Relaxed structures: I4/mmm Sr4As2O(101) on P-62m CaAgAs(10-10)

3 cells of Sr4As2O(101) on 4 of CaAgAs(10-10), with [13-1] along [1-216]; the film is strained by +0.3% and −1.1% in the plane and +0.2% along its normal. The learned potential PET-MAD placed the film on the substrate, for up to three pairs of terminations. DFT then relaxed up to 6 Å on each side of the interface, with the rest of the substrate held and the rest of the film rigid, and the same atoms of each slab alone.

The interface (48 Ag, 78 As, 48 Ca, 15 O and 60 Sr atoms), relaxed in r2SCAN+rVV10:
249
Lattice="8.5283 7.1804 0 -8.5283 7.1804 0 0 0 60.48" pbc="T T F"
As 0.001 0.005 6.944
As -4.264 7.186 6.944
As 0.001 7.186 6.944
As 4.265 7.186 6.944
Ca -0.001 2.899 7.032
Ca -4.265 10.079 7.032
Ca -0.001 10.079 7.032
Ca 4.263 10.079 7.032
Ag -6.397 5.588 7.201
Ag -2.133 5.588 7.201
Ag 2.132 5.588 7.201
Ag 6.396 5.588 7.201
Ag -6.401 8.082 8.494
Ag -2.137 8.082 8.494
Ag 2.127 8.082 8.494
Ag 6.391 8.082 8.494
As -2.132 3.571 8.946
As 2.132 3.571 8.946
As -2.132 10.751 8.946
As 2.132 10.751 8.946
Ca -4.265 5.732 9.546
Ca -0.001 5.732 9.546
Ca 4.263 5.732 9.546
Ca -0.001 12.913 9.546
Ca -0.001 2.072 10.589
Ca -4.265 9.253 10.589
Ca -0.001 9.253 10.589
Ca 4.263 9.253 10.589
As -6.397 7.178 11.11
As -2.133 7.178 11.11
As 2.131 7.178 11.11
As 6.395 7.178 11.11
Ag -2.132 4.486 11.598
Ag 2.132 4.486 11.598
Ag -2.132 11.666 11.598
Ag 2.132 11.666 11.598
Ag -2.132 1.798 13.15
Ag 2.132 1.798 13.15
As -4.264 3.59 13.15
As 0 3.59 13.15
As 4.264 3.59 13.15
Ca -4.264 6.562 13.15
Ca 0 6.562 13.15
Ca 4.264 6.562 13.15
Ag -2.132 8.979 13.15
Ag 2.132 8.979 13.15
As 0 10.771 13.15
Ca 0 13.742 13.15
Ag -2.132 4.486 14.701
Ag 2.132 4.486 14.701
Ag -2.132 11.666 14.701
Ag 2.132 11.666 14.701
As -6.396 7.18 15.223
As -2.132 7.18 15.223
As 2.132 7.18 15.223
As 6.396 7.18 15.223
Ca 0 2.104 15.723
Ca -4.264 9.285 15.723
Ca 0 9.285 15.723
Ca 4.264 9.285 15.723
Ca -4.264 5.695 16.795
Ca 0 5.695 16.795
Ca 4.264 5.695 16.795
Ca 0 12.875 16.795
As -2.132 3.59 17.295
As 2.132 3.59 17.295
As -2.132 10.771 17.295
As 2.132 10.771 17.295
Ag -6.396 8.076 17.816
Ag -2.132 8.076 17.816
Ag 2.132 8.076 17.816
Ag 6.396 8.076 17.816
As 0 0 19.368
Ca 0 2.971 19.368
Ag -6.396 5.388 19.368
Ag -2.132 5.388 19.368
Ag 2.132 5.388 19.368
Ag 6.396 5.388 19.368
As -4.264 7.18 19.368
As 0 7.18 19.368
As 4.264 7.18 19.368
Ca -4.264 10.152 19.368
Ca 0 10.152 19.368
Ca 4.264 10.152 19.368
Ag -6.396 8.076 20.92
Ag -2.132 8.076 20.92
Ag 2.132 8.076 20.92
Ag 6.396 8.076 20.92
As -2.132 3.59 21.441
As 2.132 3.59 21.441
As -2.132 10.771 21.441
As 2.132 10.771 21.441
Ca -4.264 5.695 21.941
Ca 0 5.695 21.941
Ca 4.264 5.695 21.941
Ca 0 12.875 21.941
Ca 0 2.104 23.013
Ca -4.264 9.285 23.013
Ca 0 9.285 23.013
Ca 4.264 9.285 23.013
As -6.396 7.18 23.514
As -2.132 7.18 23.514
As 2.132 7.18 23.514
As 6.396 7.18 23.514
Ag -2.132 4.486 24.035
Ag 2.132 4.486 24.035
Ag -2.132 11.666 24.035
Ag 2.132 11.666 24.035
Ag 2.126 1.816 25.534
As -4.212 3.59 25.54
As -4.225 10.799 25.547
As -0.035 10.765 25.538
As -0.05 3.609 25.55
Ca -4.274 6.551 25.577
Ca 0.029 6.577 25.593
Ca 4.26 6.566 25.649
Ag 6.398 8.944 25.591
Ag -2.122 8.971 25.563
Ag 2.155 8.979 25.583
Ca 0.007 13.727 25.605
Ag 2.116 4.577 27.026
Ag 2.135 11.775 26.99
Ag -2.135 4.482 27.228
Ag -2.08 11.634 27.225
As -6.4 7.216 27.614
As -2.123 7.174 27.657
As 2.165 7.197 27.748
As 6.412 7.101 27.761
Ca -4.327 9.336 28.013
Ca 0.083 2.107 28.058
Ca 0.108 9.351 28.098
Ca 4.235 9.426 28.115
Ca 0.007 5.633 29.258
Ca -4.349 5.978 29.336
As 2.107 10.831 29.417
As 2.054 3.597 29.485
Ca 4.259 5.446 29.491
Ca 0.081 12.809 29.49
As -2.231 3.795 29.918
As -2.11 10.736 29.937
Ag -1.879 8.216 30.016
Ag 6.481 8.385 29.978
Ag 0.065 2.951 31.134
Sr 2.648 7.842 31.051
O -4.583 6.87 31.494
O 3.92 5.787 31.615
Sr -5.002 9.253 31.554
Sr -5.208 4.442 31.926
Ag -0.315 9.649 31.952
O 3.845 9.393 32.184
Sr 5.926 5.089 32.781
Sr -2.547 6.87 32.867
Sr -2.553 2.217 33.043
As 0.41 7.33 33.294
As 0.56 2.305 33.539
Sr 2.493 5.013 33.496
As 0.463 11.827 33.491
Sr -6.076 7.047 33.851
Sr 2.581 9.362 34.12
As -3.747 9.542 34.485
As -3.725 4.739 34.82
As 4.819 7.11 35.011
Sr -0.783 9.578 35.549
Sr -0.671 4.673 35.677
Sr 7.816 7.116 35.737
Sr 2.097 2.391 36.193
O 1.807 4.76 36.209
O -6.59 7.136 36.257
Sr 2.006 7.099 36.408
O 1.991 9.514 36.415
Sr 2.011 11.908 36.358
Sr 4.702 4.742 37.151
Sr -3.826 7.136 37.151
Sr 4.702 9.529 37.151
As -0.844 2.33 38.041
As -0.844 7.117 38.041
As -0.844 11.904 38.041
Sr 1.296 4.736 38.671
Sr -7.232 7.129 38.671
Sr 1.296 9.522 38.671
As -5.095 4.748 39.301
As 3.434 7.142 39.301
As -5.095 9.535 39.301
Sr -2.113 4.735 40.19
Sr 6.415 7.129 40.19
Sr -2.113 9.522 40.19
Sr 0.604 2.343 40.995
O 0.603 4.737 40.995
O -7.926 7.131 40.995
Sr 0.604 7.13 40.995
O 0.603 9.524 40.995
Sr 0.604 11.917 40.995
Sr 3.321 4.742 41.8
Sr -5.208 7.136 41.8
Sr 3.321 9.529 41.8
As -2.225 2.33 42.691
As -2.225 7.117 42.691
As -2.225 11.904 42.691
Sr -0.085 4.736 43.32
Sr 8.443 7.129 43.32
Sr -0.085 9.522 43.32
As 2.053 2.355 43.951
As 2.053 7.142 43.951
As 2.053 11.928 43.951
Sr -3.494 4.735 44.84
Sr 5.034 7.129 44.84
Sr -3.494 9.522 44.84
Sr -0.777 2.343 45.644
O -0.778 4.737 45.644
Sr -0.777 7.13 45.644
O 7.75 7.131 45.644
O -0.779 9.524 45.644
Sr -0.777 11.917 45.644
Sr 1.94 4.742 46.45
Sr -6.589 7.136 46.45
Sr 1.94 9.529 46.45
As 4.923 4.724 47.34
As -3.606 7.117 47.34
As 4.923 9.511 47.34
Sr -1.466 4.736 47.97
Sr 7.062 7.129 47.97
Sr -1.466 9.522 47.97
As 0.671 2.355 48.6
As 0.672 7.142 48.6
As 0.671 11.928 48.6
Sr -4.786 4.743 49.528
Sr 3.742 7.137 49.528
Sr -4.786 9.53 49.528
Sr -2.173 2.345 50.295
O -2.241 4.737 50.35
Sr -2.173 7.132 50.295
O 6.287 7.131 50.35
O -2.241 9.524 50.35
Sr -2.173 11.919 50.295
Sr 0.608 4.739 50.913
Sr -7.92 7.133 50.913
Sr 0.608 9.526 50.913
As 3.617 4.731 52.066
As -4.911 7.124 52.066
As 3.617 9.518 52.066
As -0.51 2.346 52.856
Sr -2.48 4.741 52.853
As -0.51 7.133 52.856
Sr 6.048 7.135 52.853
Sr -2.48 9.528 52.853
As -0.51 11.92 52.856
Sr 2.273 2.34 53.569
Sr 2.273 7.127 53.569
Sr 2.273 11.914 53.569

The strained slab of I4/mmm Sr4As2O(101) alone (30 As, 15 O and 60 Sr atoms), relaxed in r2SCAN+rVV10:
105
Lattice="8.5283 7.1804 0 -8.5283 7.1804 0 0 0 35.84" pbc="T T F"
Sr -5.315 4.725 6.989
Sr 3.213 7.119 6.989
Sr -5.315 9.513 6.989
O 3.847 4.726 7.135
O -4.681 7.119 7.134
O 3.848 9.513 7.135
Sr -2.551 2.332 8.273
Sr -2.551 7.119 8.273
Sr -2.551 11.906 8.273
As 0.525 2.332 8.857
As 0.526 7.12 8.857
As 0.525 11.906 8.857
Sr 2.506 4.726 9.235
Sr -6.022 7.119 9.235
Sr 2.507 9.513 9.236
As -3.708 4.726 9.967
As 4.82 7.119 9.967
As -3.709 9.512 9.967
Sr -0.682 4.726 10.919
Sr 7.847 7.119 10.919
Sr -0.683 9.512 10.918
Sr 2.046 2.333 11.659
O 2.08 4.727 11.662
O -6.448 7.12 11.662
Sr 2.047 7.12 11.659
O 2.084 9.514 11.663
Sr 2.047 11.907 11.659
Sr 4.723 4.732 12.458
Sr -3.805 7.126 12.458
Sr 4.723 9.519 12.458
As -0.823 2.32 13.348
As -0.823 7.107 13.348
As -0.823 11.894 13.348
Sr 1.317 4.725 13.978
Sr -7.211 7.119 13.978
Sr 1.317 9.512 13.978
As -5.074 4.738 14.609
As 3.455 7.131 14.609
As -5.074 9.525 14.609
Sr -2.092 4.725 15.497
Sr 6.436 7.118 15.497
Sr -2.092 9.512 15.497
Sr 0.625 2.333 16.302
O 0.624 4.727 16.302
O -7.905 7.121 16.302
Sr 0.625 7.12 16.302
O 0.624 9.514 16.302
Sr 0.625 11.907 16.302
Sr 3.342 4.732 17.107
Sr -5.187 7.126 17.107
Sr 3.342 9.519 17.107
As -2.204 2.32 17.998
As -2.204 7.107 17.998
As -2.204 11.894 17.998
Sr -0.064 4.725 18.627
Sr -0.064 9.512 18.627
Sr -0.064 14.299 18.627
As 2.074 2.344 19.258
As 2.074 7.131 19.258
As 2.074 11.918 19.258
Sr -3.473 4.725 20.147
Sr 5.055 7.118 20.147
Sr -3.473 9.512 20.147
Sr -0.756 2.333 20.951
O -0.758 4.727 20.951
Sr -0.756 7.12 20.951
O 7.771 7.121 20.951
O -0.758 9.514 20.951
Sr -0.756 11.907 20.951
Sr 1.961 4.732 21.757
Sr -6.568 7.126 21.757
Sr 1.961 9.519 21.757
As 4.944 4.713 22.648
As -3.585 7.107 22.648
As 4.944 9.5 22.648
Sr -1.445 4.725 23.277
Sr 7.083 7.119 23.277
Sr -1.445 9.512 23.277
As 0.692 2.344 23.908
As 0.693 7.131 23.908
As 0.693 11.918 23.908
Sr -4.765 4.733 24.835
Sr 3.763 7.126 24.835
Sr -4.765 9.52 24.835
Sr -2.152 2.335 25.602
Sr -2.152 7.122 25.602
Sr -2.152 11.909 25.602
O -2.22 4.727 25.657
O 6.309 7.121 25.657
O -2.22 9.514 25.657
Sr 0.629 4.729 26.22
Sr -7.899 7.122 26.22
Sr 0.629 9.516 26.22
As 3.638 4.721 27.374
As -4.89 7.114 27.374
As 3.638 9.508 27.374
As -0.489 2.336 28.163
Sr -2.459 4.731 28.16
As -0.489 7.123 28.163
Sr 6.069 7.125 28.16
Sr -2.459 9.518 28.16
As -0.489 11.909 28.163
Sr 2.294 2.33 28.876
Sr 2.294 7.117 28.876
Sr 2.294 11.904 28.876

The interface (48 Ag, 78 As, 48 Ca, 15 O and 60 Sr atoms), relaxed in r2SCAN+rVV10:
249
Lattice="8.5283 7.1804 0 -8.5283 7.1804 0 0 0 60.48" pbc="T T F"
As 0.001 0.005 6.775
As -4.264 7.186 6.775
As 0.001 7.186 6.775
As 4.265 7.186 6.775
Ca -0.001 2.899 6.863
Ca -4.265 10.079 6.863
Ca -0.001 10.079 6.863
Ca 4.263 10.079 6.863
Ag -6.397 5.588 7.031
Ag -2.133 5.588 7.031
Ag 2.132 5.588 7.031
Ag 6.396 5.588 7.031
Ag -6.401 8.082 8.324
Ag -2.137 8.082 8.324
Ag 2.127 8.082 8.324
Ag 6.391 8.082 8.324
As -2.132 3.571 8.776
As 2.132 3.571 8.776
As -2.132 10.751 8.776
As 2.132 10.751 8.776
Ca -4.265 5.732 9.376
Ca -0.001 5.732 9.376
Ca 4.263 5.732 9.376
Ca -0.001 12.913 9.376
Ca -0.001 2.072 10.419
Ca -4.265 9.253 10.419
Ca -0.001 9.253 10.419
Ca 4.263 9.253 10.419
As -6.397 7.178 10.941
As -2.133 7.178 10.941
As 2.131 7.178 10.941
As 6.395 7.178 10.941
Ag -2.132 4.486 11.428
Ag 2.132 4.486 11.428
Ag -2.132 11.666 11.428
Ag 2.132 11.666 11.428
Ag -2.132 1.798 12.98
Ag 2.132 1.798 12.98
As -4.264 3.59 12.98
As 0 3.59 12.98
As 4.264 3.59 12.98
Ca -4.264 6.562 12.98
Ca 0 6.562 12.98
Ca 4.264 6.562 12.98
Ag -2.132 8.979 12.98
Ag 2.132 8.979 12.98
As 0 10.771 12.98
Ca 0 13.742 12.98
Ag -2.132 4.486 14.532
Ag 2.132 4.486 14.532
Ag -2.132 11.666 14.532
Ag 2.132 11.666 14.532
As -6.396 7.18 15.053
As -2.132 7.18 15.053
As 2.132 7.18 15.053
As 6.396 7.18 15.053
Ca 0 2.104 15.553
Ca -4.264 9.285 15.553
Ca 0 9.285 15.553
Ca 4.264 9.285 15.553
Ca -4.264 5.695 16.625
Ca 0 5.695 16.625
Ca 4.264 5.695 16.625
Ca 0 12.875 16.625
As -2.132 3.59 17.126
As 2.132 3.59 17.126
As -2.132 10.771 17.126
As 2.132 10.771 17.126
Ag -6.396 8.076 17.647
Ag -2.132 8.076 17.647
Ag 2.132 8.076 17.647
Ag 6.396 8.076 17.647
As 0 0 19.198
Ca 0 2.971 19.198
Ag -6.396 5.388 19.198
Ag -2.132 5.388 19.198
Ag 2.132 5.388 19.198
Ag 6.396 5.388 19.198
As -4.264 7.18 19.198
As 0 7.18 19.198
As 4.264 7.18 19.198
Ca -4.264 10.152 19.198
Ca 0 10.152 19.198
Ca 4.264 10.152 19.198
Ag -6.396 8.076 20.75
Ag -2.132 8.076 20.75
Ag 2.132 8.076 20.75
Ag 6.396 8.076 20.75
As -2.132 3.59 21.271
As 2.132 3.59 21.271
As -2.132 10.771 21.271
As 2.132 10.771 21.271
Ca -4.264 5.695 21.772
Ca 0 5.695 21.772
Ca 4.264 5.695 21.772
Ca 0 12.875 21.772
Ca 0 2.104 22.843
Ca -4.264 9.285 22.843
Ca 0 9.285 22.843
Ca 4.264 9.285 22.843
As -6.396 7.18 23.344
As -2.132 7.18 23.344
As 2.132 7.18 23.344
As 6.396 7.18 23.344
Ag -2.132 4.486 23.865
Ag 2.132 4.486 23.865
Ag -2.132 11.666 23.865
Ag 2.132 11.666 23.865
As -4.239 3.588 25.347
As -4.246 10.759 25.345
Ag 2.122 1.798 25.402
As -0.034 3.618 25.38
Ca -4.279 6.563 25.438
Ca 0.004 6.584 25.403
Ag -2.123 8.958 25.416
Ag 2.139 8.986 25.418
Ag 6.387 8.961 25.405
As -0.044 10.785 25.394
Ca -0.005 13.749 25.385
Ca 4.255 6.564 25.473
Ag 2.189 4.547 26.825
Ag 2.164 11.705 26.85
Ag -2.186 4.532 26.944
Ag -2.299 11.638 27.028
As -6.424 7.196 27.463
As -2.163 7.174 27.536
As 6.343 7.157 27.532
As 2.205 7.215 27.608
Ca -0.011 2.109 27.937
Ca 0.026 9.294 27.935
Ca -4.263 9.303 27.953
Ca 4.267 9.448 27.986
Ca -0.073 12.69 28.743
Ca 0.026 5.679 28.834
As 2.035 3.589 29.252
Ca -4.482 5.776 29.277
As 2.064 10.875 29.362
As -2.094 3.747 29.526
Ca 4.142 5.42 29.629
As -2.093 10.638 29.591
Ag 6.397 8.342 29.934
Ag 2.674 8.232 30.149
Ag -1.856 7.779 30.189
Ag -6.011 8.564 30.393
Sr 0.338 9.829 31.674
Sr 0.43 4.129 31.767
Sr -8.157 6.941 32.073
As -5.116 6.978 32.162
Sr -3.186 4.281 32.382
Sr -3.251 9.659 32.407
As 3.236 9.118 32.543
As 3.264 4.75 32.607
As -0.95 7 32.652
Sr 5.403 6.93 32.765
As -0.815 2.107 33.684
As -0.797 11.821 33.714
Sr 1.859 6.947 34.268
Sr 2.266 2.199 34.519
Sr 2.236 11.741 34.528
Sr -3.432 6.97 34.825
O -3.675 4.566 34.964
O -3.617 9.36 35.024
Sr 4.865 9.316 35.122
Sr 4.887 4.603 35.166
O 5.163 6.969 35.192
Sr -0.997 9.534 35.945
Sr -0.99 4.377 35.998
Sr 7.573 6.961 35.983
As -6.396 6.96 36.805
As 2.039 9.349 36.837
As 2.02 4.572 36.864
Sr -4.298 4.563 37.414
Sr 4.231 6.956 37.414
Sr -4.298 9.35 37.414
As -2.16 2.182 38.045
As -2.16 6.969 38.045
As -2.16 11.755 38.045
Sr 0.821 2.169 38.934
Sr 0.821 6.956 38.934
Sr 0.821 11.742 38.934
O -4.991 4.564 39.738
Sr 3.539 4.564 39.739
Sr -4.989 6.957 39.739
O 3.537 6.958 39.738
O -4.991 9.351 39.738
Sr 3.539 9.351 39.739
Sr -2.273 4.569 40.544
Sr 6.256 6.963 40.544
Sr -2.273 9.356 40.544
As 0.71 4.551 41.435
As -7.818 6.944 41.435
As 0.71 9.338 41.435
Sr 2.85 6.956 42.064
Sr -5.679 9.35 42.064
Sr 2.85 11.743 42.064
As 4.987 4.575 42.695
As -3.541 6.969 42.695
As 4.987 9.362 42.695
Sr -0.56 2.169 43.583
Sr -0.56 6.956 43.583
Sr -0.56 11.742 43.583
O 2.156 2.171 44.388
Sr 2.158 4.564 44.388
Sr -6.37 6.957 44.388
O 2.156 6.958 44.388
Sr 2.158 9.351 44.388
O 2.156 11.745 44.388
Sr -3.654 4.569 45.193
Sr 4.875 6.963 45.193
Sr -3.654 9.356 45.193
As -0.671 4.551 46.084
As 7.857 6.944 46.084
As -0.671 9.338 46.084
Sr 1.468 2.169 46.713
Sr 1.468 6.956 46.713
Sr 1.469 11.743 46.713
As 3.606 4.575 47.344
As -4.922 6.969 47.344
As 3.606 9.362 47.344
Sr -1.941 2.169 48.233
Sr -1.941 6.956 48.233
Sr -1.941 11.742 48.233
O 0.676 2.168 49.009
Sr 0.743 4.562 49.017
Sr -7.785 6.956 49.017
O 0.676 6.955 49.009
Sr 0.743 9.349 49.017
O 0.676 11.741 49.009
Sr -5.057 4.563 49.785
Sr 3.471 6.957 49.785
Sr -5.057 9.35 49.785
As -2.039 4.562 50.729
As 6.489 6.955 50.729
As -2.039 9.349 50.729
Sr 0.249 2.169 51.434
Sr 0.249 6.956 51.434
Sr 0.249 11.742 51.434
As 2.262 4.561 51.82
As -6.267 6.954 51.82
As 2.262 9.348 51.82
Sr 5.355 4.563 52.469
Sr -3.173 6.956 52.469
Sr 5.355 9.35 52.469
O -1.029 2.168 53.537
O -1.029 6.955 53.537
O -1.029 11.742 53.537
Sr -0.373 4.563 53.736
Sr 8.156 6.956 53.736
Sr -0.373 9.35 53.736

The strained slab of I4/mmm Sr4As2O(101) alone (30 As, 15 O and 60 Sr atoms), relaxed in r2SCAN+rVV10:
105
Lattice="8.5283 7.1804 0 -8.5283 7.1804 0 0 0 35.84" pbc="T T F"
Sr 0.424 4.586 6.989
Sr -8.104 6.98 6.989
Sr 0.424 9.373 6.989
Sr -3.347 4.588 7.702
As 3.209 4.588 7.684
As -5.32 6.981 7.684
Sr 5.181 6.981 7.702
Sr -3.347 9.375 7.702
As 3.209 9.375 7.684
As -0.917 2.193 8.459
As -0.917 6.98 8.459
As -0.917 11.767 8.459
Sr 2.097 2.194 9.636
Sr 2.097 6.981 9.636
Sr 2.097 11.768 9.636
O -3.582 4.588 10.179
Sr 4.885 4.588 10.231
Sr -3.644 6.981 10.231
O 4.946 6.981 10.179
O -3.582 9.375 10.179
Sr 4.885 9.375 10.231
Sr -1.028 4.588 11.009
Sr 7.501 6.982 11.009
Sr -1.028 9.375 11.009
As 2.014 4.587 11.995
As -6.514 6.981 11.995
As 2.014 9.374 11.995
Sr -4.324 4.585 12.551
Sr 4.204 6.979 12.551
Sr -4.324 9.372 12.551
As -2.187 2.204 13.181
As -2.186 6.991 13.181
As -2.187 11.778 13.181
Sr 0.795 2.191 14.07
Sr 0.795 6.978 14.07
Sr 0.795 11.765 14.07
O -5.018 4.587 14.875
Sr 3.512 4.586 14.875
Sr -5.016 6.98 14.875
O 3.511 6.981 14.875
O -5.017 9.374 14.875
Sr 3.512 9.373 14.875
Sr -2.299 4.592 15.68
Sr 6.229 6.986 15.68
Sr -2.299 9.379 15.68
As 0.684 4.574 16.571
As -7.845 6.967 16.571
As 0.684 9.361 16.571
Sr 2.823 6.979 17.2
Sr -5.705 9.372 17.2
Sr 2.823 11.766 17.2
As 4.961 4.598 17.831
As -3.568 6.991 17.831
As 4.961 9.385 17.831
Sr -0.586 2.191 18.72
Sr -0.586 6.978 18.72
Sr -0.586 11.765 18.72
O 2.13 2.194 19.524
Sr 2.131 4.586 19.524
Sr -6.397 6.98 19.524
O 2.13 6.981 19.524
Sr 2.131 9.373 19.524
O 2.13 11.768 19.524
Sr -3.68 4.592 20.329
Sr 4.848 6.986 20.329
Sr -3.681 9.379 20.329
As -0.698 4.574 21.22
As 7.831 6.967 21.22
As -0.698 9.361 21.22
Sr 1.442 2.192 21.85
Sr 1.442 6.979 21.85
Sr 1.442 11.766 21.85
As 3.58 4.598 22.48
As -4.949 6.991 22.48
As 3.58 9.385 22.48
Sr -1.967 2.191 23.369
Sr -1.967 6.978 23.369
Sr -1.967 11.765 23.369
O 0.65 2.19 24.145
O 0.65 6.977 24.145
O 0.65 11.764 24.145
Sr 0.717 4.585 24.154
Sr -7.811 6.978 24.154
Sr 0.717 9.372 24.154
Sr -5.084 4.586 24.921
Sr 3.445 6.979 24.921
Sr -5.084 9.373 24.921
As -2.066 4.585 25.865
As 6.463 6.978 25.865
As -2.066 9.372 25.865
Sr 0.223 2.191 26.57
Sr 0.223 6.978 26.57
Sr 0.223 11.765 26.57
As 2.235 4.584 26.956
As -6.293 6.977 26.956
As 2.235 9.37 26.956
Sr 5.328 4.585 27.605
Sr -3.2 6.979 27.605
Sr 5.328 9.372 27.605
O -1.056 2.191 28.674
O -1.056 6.978 28.674
O -1.056 11.765 28.674
Sr -0.399 4.586 28.872
Sr 8.129 6.979 28.872
Sr -0.399 9.373 28.872
